Relaxed surfaces of HgOS (P21)

Miller indices refer to the conventional cell with roughly a = 5.8 Å, b = 12.3 Å, c = 6.4 Å, beta = 92.7°. A slab's termination, or an adsorbate's site, needn't be the most stable one. Unless it was free, the lattice is the bulk crystal's, which may come from another functional.

A (101) slab (24 Hg, 24 O and 24 S atoms), relaxed in r2SCAN+rVV10 with the first 38 atoms held:
72
Lattice="8.832 0 0 0 12.3396 0 0 0 29.6077" pbc="T T F"
O 8.534 5.126 11.877
Hg 3.473 2.93 12.231
O 0.239 2.784 12.346
Hg 7.711 8.025 12.481
O 3.884 10.725 12.525
S 5.328 10.346 12.608
S 5.451 4.258 12.705
S 0.246 10.427 12.709
S 0.369 4.176 12.806
Hg 6.818 1.855 12.933
O 1.813 4.555 12.889
O 5.458 8.953 13.068
Hg 2.224 9.1 13.183
O 5.995 11.296 13.537
O 8.577 4.33 14.15
Hg 0.571 0 14.362
Hg 6.192 5.797 14.449
S 3.232 7.28 14.414
S 2.725 1.348 14.698
S 7.815 7.518 14.909
S 7.308 1.11 15.194
Hg 1.137 6.17 15.245
Hg 4.348 11.967 15.159
O 1.963 10.5 15.457
O 4.545 5.126 16.071
Hg 8.316 2.93 16.425
O 5.082 2.784 16.54
Hg 3.722 8.025 16.675
O 8.727 10.725 16.718
S 1.339 10.346 16.802
S 1.462 4.258 16.898
S 5.089 10.427 16.903
S 5.212 4.176 17
Hg 2.829 1.855 17.126
O 6.656 4.555 17.083
O 1.469 8.953 17.262
Hg 7.067 9.1 17.376
O 2.006 11.296 17.731
O 8.119 9.732 7.169
O 1.056 11.396 7.653
O 1.453 9.017 7.974
S 0.381 10.164 8.013
Hg 3.282 9.958 8.089
S 5.305 11.024 8.118
Hg 6.421 9.169 9.161
O 8.772 10.19 9.456
Hg 4.589 0.231 10.119
S 7.254 7.18 10.199
Hg 0.824 7.272 10.191
S 6.863 1.463 10.517
S 3.115 7.738 10.469
S 2.545 1.232 10.855
Hg 8.408 12.037 10.976
O 5.953 10.516 11.272
Hg 4.187 6.005 11.63
Hg 6.353 12.174 17.978
O 4.587 4.346 18.336
Hg 2.132 5.867 18.631
S 7.995 7.402 18.753
S 7.425 1.569 19.138
S 3.677 7.633 19.09
S 3.286 1.01 19.408
Hg 0.884 1.102 19.417
Hg 5.951 6.4 19.489
O 1.768 4.02 20.151
Hg 4.119 2.999 20.447
Hg 7.258 3.789 21.519
S 5.235 4.855 21.49
O 0.255 2.848 21.633
S 1.327 3.994 21.595
O 0.652 5.227 21.955
O 2.421 3.562 22.438

A (10-1) slab (24 Hg, 24 O and 24 S atoms), relaxed in r2SCAN+rVV10 with the first 24 atoms held:
72
Lattice="8.4307 0 0 0 12.3396 0 0 0 26.9412" pbc="T T F"
Hg 0.579 2.93 11.463
Hg 5.025 8.025 11.666
S 7.451 7.518 11.809
S 2.726 7.28 11.924
S 7.683 1.11 12.342
S 2.958 1.348 12.457
Hg 5.384 1.855 12.6
Hg 1.399 9.1 12.803
O 1.066 4.555 13.181
O 3.636 10.5 13.292
Hg 6.829 5.797 13.376
O 5.902 11.296 13.48
S 5.019 4.258 13.937
O 5.381 8.953 13.967
S 4.91 10.346 14.05
Hg 3.341 6.17 14.092
Hg 2.405 0 14.567
S 0.836 4.176 14.61
O 0.366 2.784 14.692
S 0.728 10.427 14.723
O 8.276 5.126 15.179
Hg 7.348 11.967 15.283
O 2.111 4.33 15.367
O 4.681 10.725 15.478
S 2.92 0.887 6.704
Hg 0.684 1.175 7.345
S 7.301 7.39 7.507
Hg 1.209 7.934 7.471
S 3.544 7.681 7.61
S 6.793 1.117 7.712
Hg 4.13 2.568 7.679
O 5.152 4.242 8.521
Hg 6.351 9.201 8.729
O 0.245 11.153 8.944
Hg 2.876 5.934 9.075
O 2.57 10.613 9.388
S 1.188 4.218 9.461
Hg 7.993 6.132 9.743
O 0.825 8.962 9.789
S 1.168 10.404 9.828
Hg 7.138 0.582 10.007
S 5.276 4.075 10.037
O 4.648 2.782 10.365
O 6.692 4.087 10.429
S 5.721 10.497 10.579
O 4.591 5.221 10.659
Hg 3.704 11.864 10.997
O 1.033 10.895 11.238
Hg 4.275 2.849 15.822
Hg 0.424 8.136 16.169
S 2.805 7.414 16.328
S 6.48 7.41 16.299
S 6.767 1.562 16.522
S 2.781 1.14 16.756
Hg 0.735 2.406 17.372
O 7.357 10.493 17.427
O 5.295 4.103 17.461
Hg 5.252 9.137 17.485
Hg 2.097 5.61 17.761
Hg 7.135 5.656 17.808
Hg 5.629 0.339 18.219
O 0.856 9.351 18.36
S 8.236 10.366 18.62
O 0.537 11.737 18.699
O 3.327 3.88 18.839
S 4.813 3.86 18.903
S 0.349 4.307 18.9
Hg 2.549 11.307 18.869
S 4.719 10.715 19.312
O 5.263 2.533 19.354
O 5.367 4.956 19.689
O 7.491 10.137 19.827

A (101) slab (24 Hg, 24 O and 24 S atoms), relaxed in r2SCAN+rVV10 with the first 28 atoms held:
72
Lattice="8.832 0 0 0 12.3396 0 0 0 26.509" pbc="T T F"
O 8.577 4.33 11.052
Hg 0.571 0 11.264
S 3.232 7.28 11.315
Hg 6.192 5.797 11.35
S 2.725 1.348 11.6
S 7.815 7.518 11.811
S 7.308 1.11 12.095
Hg 1.137 6.17 12.147
Hg 4.348 11.967 12.06
O 1.963 10.5 12.359
O 4.545 5.126 12.972
Hg 8.316 2.93 13.326
O 5.082 2.784 13.441
Hg 3.722 8.025 13.576
O 8.727 10.725 13.62
S 1.339 10.346 13.703
S 1.462 4.258 13.8
S 5.089 10.427 13.804
S 5.212 4.176 13.901
Hg 2.829 1.855 14.028
O 6.656 4.555 13.984
O 1.469 8.953 14.163
Hg 7.067 9.1 14.278
O 2.006 11.296 14.632
O 4.588 4.33 15.245
Hg 5.414 0 15.457
Hg 2.204 5.797 15.544
S 8.075 7.28 15.509
S 2.961 7.997 6.829
S 2.204 0.574 6.879
Hg 0.691 7.57 7.021
Hg 4.513 0.773 7.225
S 7.19 7.708 7.243
S 6.665 1.68 7.483
O 5.524 10.822 7.929
Hg 6.361 5.755 8.235
Hg 7.853 12.126 8.194
Hg 1.919 2.218 8.44
O 8.388 3.81 8.673
Hg 3.039 8.253 9.168
S 0.58 10.709 9.226
S 5.17 10.582 9.35
O 0.593 5.895 9.397
O 3.725 10.746 9.592
S 5.075 4.347 9.665
S 0.366 4.484 9.7
O 5.565 9.196 9.741
O 1.723 3.783 9.776
Hg 7.949 8.847 9.777
Hg 6.482 2.353 10.168
O 5.92 11.568 10.195
S 7.796 1.148 15.576
S 4.065 7.371 15.911
S 3.342 1.13 16.288
O 6.998 10.528 16.414
Hg 0.392 11.956 16.721
Hg 6.664 5.945 16.885
Hg 3.198 9.338 16.969
Hg 0.09 8.669 17.24
Hg 7.511 2.783 17.298
Hg 4.308 3.023 17.368
O 0.656 5.633 17.395
O 0.967 3.216 17.478
O 4.931 10.752 17.651
S 6.38 10.383 17.81
O 2.798 4.721 17.922
S 1.325 4.507 18.167
O 6.526 8.967 18.198
S 1.423 10.391 18.248
S 6.079 4.296 18.514
O 7.045 11.321 18.692
O 0.952 4.523 19.549

A (101) slab (40 Hg, 40 O and 40 S atoms), relaxed in r2SCAN+rVV10 with the first 48 atoms held:
120
Lattice="8.832 0 0 0 12.3396 0 0 0 34.8964" pbc="T T F"
Hg 8.316 2.93 13.326
O 5.082 2.784 13.441
Hg 3.722 8.025 13.576
O 8.727 10.725 13.62
S 1.339 10.346 13.703
S 1.462 4.258 13.8
S 5.089 10.427 13.804
S 5.212 4.176 13.901
Hg 2.829 1.855 14.028
O 6.656 4.555 13.984
O 1.469 8.953 14.163
Hg 7.067 9.1 14.278
O 2.006 11.296 14.632
O 4.588 4.33 15.245
Hg 5.414 0 15.457
Hg 2.204 5.797 15.544
S 8.075 7.28 15.509
S 7.568 1.348 15.793
S 3.826 7.518 16.004
S 3.319 1.11 16.289
Hg 5.98 6.17 16.34
Hg 0.359 11.967 16.254
O 6.806 10.5 16.552
O 0.556 5.126 17.166
Hg 4.327 2.93 17.52
O 1.093 2.784 17.635
Hg 8.565 8.025 17.77
O 4.738 10.725 17.813
S 6.182 10.346 17.897
S 6.305 4.258 17.993
S 1.1 10.427 17.998
S 1.223 4.176 18.095
Hg 7.672 1.855 18.221
O 2.667 4.555 18.178
O 6.312 8.953 18.357
Hg 3.078 9.1 18.471
O 6.849 11.296 18.826
O 0.599 4.33 19.439
Hg 1.425 0 19.651
Hg 7.047 5.797 19.738
S 4.086 7.28 19.702
S 3.579 1.348 19.987
S 8.669 7.518 20.198
Hg 5.202 11.967 20.448
S 8.162 1.11 20.483
Hg 1.992 6.17 20.534
O 2.817 10.5 20.746
O 5.399 5.126 21.359
S 6.943 7.263 6.073
Hg 0.35 7.578 6.682
S 2.614 8.133 6.902
S 6.817 1.508 7.541
S 2.246 0.675 7.712
Hg 4.584 0.76 7.69
Hg 6.207 5.774 7.678
O 5.48 10.703 8.092
O 8.458 4.296 8.219
Hg 7.829 11.881 8.324
Hg 2.095 2.804 8.541
O 1.797 4.744 9.223
Hg 2.78 8.02 9.223
S 5.093 4.387 9.31
S 0.283 5.005 9.319
O 0.109 6.461 9.264
S 0.576 10.467 9.366
S 5.282 10.196 9.474
O 5.7 8.775 9.566
O 3.871 10.359 9.903
Hg 6.667 2.609 10.067
O 6.136 11.023 10.405
O 8.652 4.469 10.628
Hg 8.076 8.955 10.595
Hg 5.775 5.94 11.036
Hg 0.818 0.013 11.088
S 3.076 7.11 11.416
S 2.863 1.396 11.58
S 7.475 1.194 11.867
Hg 4.313 11.831 11.969
Hg 0.876 6.199 12.249
S 7.423 7.293 12.164
O 1.939 10.482 12.35
O 4.538 5.116 12.975
Hg 0.412 2.94 21.633
Hg 4.596 8.021 21.912
O 0.704 10.639 21.921
O 5.948 2.816 21.969
S 2.146 10.302 22.076
S 2.354 4.288 22.212
S 6.126 4.239 22.312
O 7.58 4.585 22.25
S 5.852 10.513 22.271
Hg 3.689 1.822 22.399
O 2.291 8.879 22.486
Hg 7.784 9.082 22.486
O 2.758 11.186 23.09
S 8.831 7.167 23.637
O 5.626 4.507 23.686
Hg 6.418 0.109 23.937
Hg 3.055 5.809 24.013
S 8.725 1.16 24.051
S 4.91 7.407 24.257
S 4.2 1.136 24.66
O 7.965 10.362 24.754
Hg 7.415 5.997 25.177
Hg 1.195 11.889 25.238
Hg 0.988 8.531 25.316
Hg 4.09 9.403 25.32
Hg 8.359 2.863 25.715
Hg 5.125 3.067 25.719
O 1.442 5.627 25.771
O 5.85 10.803 25.841
O 1.805 3.228 26.006
S 7.234 10.225 26.092
O 3.616 4.786 26.311
O 7.145 8.8 26.419
S 2.148 4.566 26.603
S 2.182 10.173 26.604
S 6.878 4.368 26.869
O 7.924 11.048 27.065
O 1.811 4.669 27.989

A (001) slab (16 Hg, 16 O and 16 S atoms), relaxed in r2SCAN+rVV10 with the first 18 atoms held:
48
Lattice="5.7878 0 0 0 12.3396 0 0 0 26.603" pbc="T T F"
O 5.198 1.84 11.356
S 4.123 10.991 11.385
S 3.567 5.06 11.556
S 0.814 1.994 11.83
S 0.799 8.082 11.986
O 1.058 3.386 12.241
Hg 3.338 0.373 12.878
O 1.028 1.044 12.953
Hg 0.022 10.484 13.134
Hg 4.868 4.314 13.469
O 3.862 7.213 13.65
Hg 1.552 6.542 13.725
O 3.832 9.556 14.362
S 4.091 1.912 14.617
S 4.076 8.163 14.773
S 1.323 11.229 15.047
S 0.768 4.822 15.218
O 5.48 8.009 15.247
O 2.85 8.447 6.989
O 4.768 6.973 7.182
Hg 1.133 7.314 7.419
S 4.057 8.129 7.864
O 4.929 9.284 7.909
S 4.172 1.756 8.184
Hg 0.024 3.447 8.302
S 1.751 11.192 8.674
S 1.392 5.258 8.903
O 3.594 7.681 9.193
Hg 5.433 12.14 9.387
Hg 3.439 3.144 10.093
Hg 1.798 9.513 10.307
Hg 5.524 6.228 10.615
O 1.742 1.634 10.714
O 3.148 7.804 15.889
Hg 5.154 0.058 15.988
Hg 3.092 3.343 16.296
Hg 1.452 9.314 16.51
Hg 5.245 5.97 17.216
O 1.296 1.511 17.41
S 3.498 11.428 17.7
S 3.139 5.023 17.929
Hg 4.867 9.617 18.301
S 0.718 7.926 18.419
S 0.834 1.959 18.739
O 5.749 3.115 18.694
Hg 3.757 1.144 19.184
O 0.122 0.803 19.421
O 2.04 2.277 19.614

A (001) slab (24 Hg, 24 O and 24 S atoms), relaxed in r2SCAN+rVV10 with the first 30 atoms held:
72
Lattice="5.7878 0 0 0 12.3396 0 0 0 33.0024" pbc="T T F"
Hg 3.338 0.373 12.878
O 1.028 1.044 12.953
Hg 0.022 10.484 13.134
Hg 4.868 4.314 13.469
O 3.862 7.213 13.65
Hg 1.552 6.542 13.725
O 3.832 9.556 14.362
S 4.091 1.912 14.617
S 4.076 8.163 14.773
S 1.323 11.229 15.047
S 0.768 4.822 15.218
O 5.48 8.009 15.247
O 3.141 7.785 15.877
Hg 5.065 0 15.992
Hg 3.071 3.239 16.376
Hg 1.52 9.409 16.626
Hg 5.314 6.17 17.011
O 1.45 1.615 17.126
O 4.899 1.84 17.755
S 3.823 10.991 17.784
S 3.268 5.06 17.955
S 0.515 1.994 18.23
S 0.5 8.082 18.385
O 0.759 3.386 18.64
Hg 3.039 0.373 19.277
O 0.729 1.044 19.353
Hg 5.511 10.484 19.533
Hg 4.569 4.314 19.869
O 3.563 7.213 20.049
Hg 1.253 6.542 20.125
O 3.83 7.572 7.053
Hg 2.392 6.351 7.884
O 4.371 9.79 7.894
S 3.994 1.624 8.155
S 4.541 8.387 8.168
Hg 5.76 3.158 8.255
O 0.139 7.93 8.264
S 1.621 11.355 8.524
S 1.151 4.945 9.199
O 3.804 7.991 9.446
Hg 5.263 11.984 9.423
Hg 3.352 3.112 10.028
Hg 1.798 9.561 10.004
O 1.635 1.645 10.688
Hg 5.069 6.69 11.106
O 5.116 1.792 11.406
S 4.067 10.933 11.444
S 3.442 4.971 11.631
S 0.737 1.976 11.834
S 1.027 8.155 11.895
O 0.972 3.377 12.24
O 3.619 9.547 20.762
S 3.564 1.985 21.108
S 3.854 8.145 21.169
S 1.149 11.14 21.372
S 0.524 4.763 21.559
O 5.263 7.962 21.596
Hg 5.309 0.521 21.896
O 2.956 7.814 22.314
Hg 2.793 3.392 22.998
Hg 1.239 9.282 22.974
O 0.787 1.822 23.557
Hg 5.115 5.815 23.579
S 3.44 11.115 23.804
S 2.97 5.185 24.479
O 4.453 1.761 24.739
Hg 4.618 9.327 24.747
S 0.051 2.217 24.834
S 0.597 7.794 24.847
Hg 2.199 0.181 25.119
O 0.22 3.62 25.108
O 0.761 1.402 25.949

A (100) slab (16 Hg, 16 O and 16 S atoms), relaxed in r2SCAN+rVV10 with the first 20 atoms held:
48
Lattice="6.4064 0 0 0 12.3396 0 0 0 24.166" pbc="T T F"
Hg 2.743 1.855 9.655
S 1.561 4.258 10.377
S 1.404 10.346 10.385
S 4.791 7.518 10.497
O 1.803 8.953 10.648
O 2.516 11.296 10.651
S 4.594 1.11 11.044
Hg 3.263 5.797 11.211
Hg 6.162 2.93 11.315
O 0.258 10.725 11.267
O 5.338 4.555 12.899
Hg 5.84 9.1 12.851
Hg 2.333 11.967 12.955
S 1.002 7.28 13.122
O 3.792 2.784 13.518
O 3.079 5.126 13.515
S 0.805 1.348 13.669
S 4.191 4.176 13.781
S 4.035 10.427 13.789
Hg 2.852 8.025 14.511
S 1.317 7.3 7.2
Hg 6.158 9.041 7.391
Hg 2.689 11.935 7.474
O 5.711 4.605 7.551
S 1.168 1.381 7.722
O 4.159 2.756 7.837
O 3.336 5.068 7.861
S 4.427 10.489 8.136
S 4.446 4.172 8.19
Hg 3.101 7.762 8.748
Hg 5.781 0.3 9.04
O 1.012 10.525 8.952
Hg 0.173 6.051 9.24
O 4.668 4.231 9.698
O 0.928 10.4 14.468
Hg 5.423 12.22 14.926
Hg 6.221 6.47 15.126
O 4.583 4.355 15.214
Hg 2.494 1.592 15.418
S 1.168 4.319 16.03
S 1.149 10.342 15.976
O 1.436 8.926 16.329
O 2.259 11.237 16.305
S 4.428 7.551 16.444
O 6.291 10.775 16.615
Hg 2.906 5.765 16.692
Hg 5.844 2.871 16.775
S 4.278 1.13 16.966

A (10-1) slab (24 Hg, 24 O and 24 S atoms), relaxed in r2SCAN+rVV10 with the first 30 atoms held:
72
Lattice="8.4307 0 0 0 12.3396 0 0 0 28.2536" pbc="T T F"
Hg 1.257 8.025 11.463
S 3.683 7.518 11.606
S 7.389 7.28 11.722
S 3.915 1.11 12.139
S 7.621 1.348 12.255
Hg 1.616 1.855 12.397
Hg 6.062 9.1 12.6
O 5.729 4.555 12.979
O 8.299 10.5 13.09
Hg 3.061 5.797 13.173
O 2.134 11.296 13.278
S 1.251 4.258 13.734
O 1.613 8.953 13.764
S 1.142 10.346 13.847
Hg 8.004 6.17 13.89
Hg 7.068 0 14.364
S 5.499 4.176 14.407
O 5.029 2.784 14.489
S 5.391 10.427 14.52
O 4.508 5.126 14.976
Hg 3.58 11.967 15.08
O 6.774 4.33 15.164
O 0.913 10.725 15.275
Hg 0.579 2.93 15.654
Hg 5.025 8.025 15.857
S 7.451 7.518 15.999
S 2.726 7.28 16.115
S 7.683 1.11 16.532
S 2.958 1.348 16.648
Hg 5.384 1.855 16.79
S 3.729 7.175 7.11
Hg 6.071 7.598 7.122
S 8.39 7.376 7.351
Hg 2.675 8.925 8.281
O 4.56 10.761 8.546
O 2.203 4.643 8.819
Hg 7.831 5.714 8.97
O 6.943 10.893 8.997
S 5.816 4.232 9.119
O 5.75 8.808 9.4
S 5.625 10.264 9.418
Hg 4.238 6.106 9.561
S 1.422 10.253 9.813
O 1.422 2.668 10.035
S 1.814 4.086 10.119
Hg 7.687 12.077 10.588
O 0.691 4.903 10.698
O 5.377 10.718 10.839
Hg 2.994 11.737 10.75
Hg 5.095 2.879 10.944
O 2.961 4.217 11.087
O 3.68 10.387 17.167
Hg 1.546 9.048 17.31
O 1.264 4.548 17.415
Hg 3.647 5.567 17.503
O 5.95 11.072 17.556
Hg 7.385 5.907 17.665
S 4.828 10.256 18.134
O 5.22 8.838 18.219
S 5.219 4.083 18.441
Hg 2.403 12.275 18.692
S 1.017 4.094 18.835
O 0.892 2.638 18.853
S 0.825 10.402 19.134
O 8.129 4.723 19.256
Hg 7.241 11.883 19.284
O 4.438 10.813 19.434
O 2.081 4.591 19.707
Hg 3.966 2.756 19.973
S 6.682 1.207 20.903
S 2.912 1.005 21.144
Hg 0.57 1.428 21.132

A (100) slab (24 Hg, 24 O and 24 S atoms), relaxed in r2SCAN+rVV10 with the first 30 atoms held:
72
Lattice="6.4064 0 0 0 12.3396 0 0 0 29.9475" pbc="T T F"
Hg 3.263 5.797 11.211
Hg 6.162 2.93 11.315
O 0.258 10.725 11.267
O 5.338 4.555 12.899
Hg 5.84 9.1 12.851
Hg 2.333 11.967 12.955
S 1.002 7.28 13.122
O 3.792 2.784 13.518
O 3.079 5.126 13.515
S 0.805 1.348 13.669
S 4.191 4.176 13.781
S 4.035 10.427 13.789
Hg 2.852 8.025 14.511
O 0.726 10.5 14.742
Hg 5.363 0 14.825
Hg 6.369 6.17 15.122
O 4.6 4.33 15.206
Hg 2.473 1.855 15.437
S 1.29 4.258 16.159
S 1.134 10.346 16.167
S 4.52 7.518 16.278
O 1.533 8.953 16.429
O 2.246 11.296 16.432
S 4.324 1.11 16.825
Hg 2.992 5.797 16.992
O 6.394 10.725 17.049
Hg 5.892 2.93 17.096
Hg 5.57 9.1 18.633
O 5.067 4.555 18.68
Hg 2.062 11.967 18.737
S 1.341 7.415 7.117
Hg 6.187 9.158 7.396
O 5.708 4.674 7.453
Hg 2.737 12.024 7.517
S 1.193 1.454 7.656
O 4.159 2.82 7.696
O 3.334 5.127 7.79
S 4.447 4.224 8.093
S 4.438 10.546 8.192
Hg 3.141 7.79 8.674
Hg 5.839 0.418 9.019
O 1.029 10.641 8.967
Hg 0.244 6.081 9.069
Hg 2.776 2.143 9.601
O 4.667 4.228 9.598
S 1.502 4.308 10.393
S 4.836 7.47 10.383
S 1.4 10.338 10.39
O 1.706 8.91 10.53
O 2.561 11.203 10.716
S 4.555 1.12 11.002
S 0.77 7.29 18.946
O 2.764 5.033 19.231
O 3.619 2.74 19.418
S 0.489 1.3 19.565
S 3.926 4.168 19.558
S 3.823 10.478 19.554
Hg 2.549 8.312 20.347
O 0.658 10.398 20.35
Hg 5.892 6.588 20.928
Hg 5.081 12.251 20.878
O 4.296 4.471 20.98
Hg 2.184 1.621 21.273
S 0.887 4.376 21.756
S 0.878 10.394 21.855
O 1.991 11.296 22.157
S 4.132 7.623 22.291
O 1.166 8.99 22.252
Hg 2.588 5.854 22.431
O 6.023 10.843 22.495
Hg 5.544 2.988 22.552
S 3.984 1.245 22.831
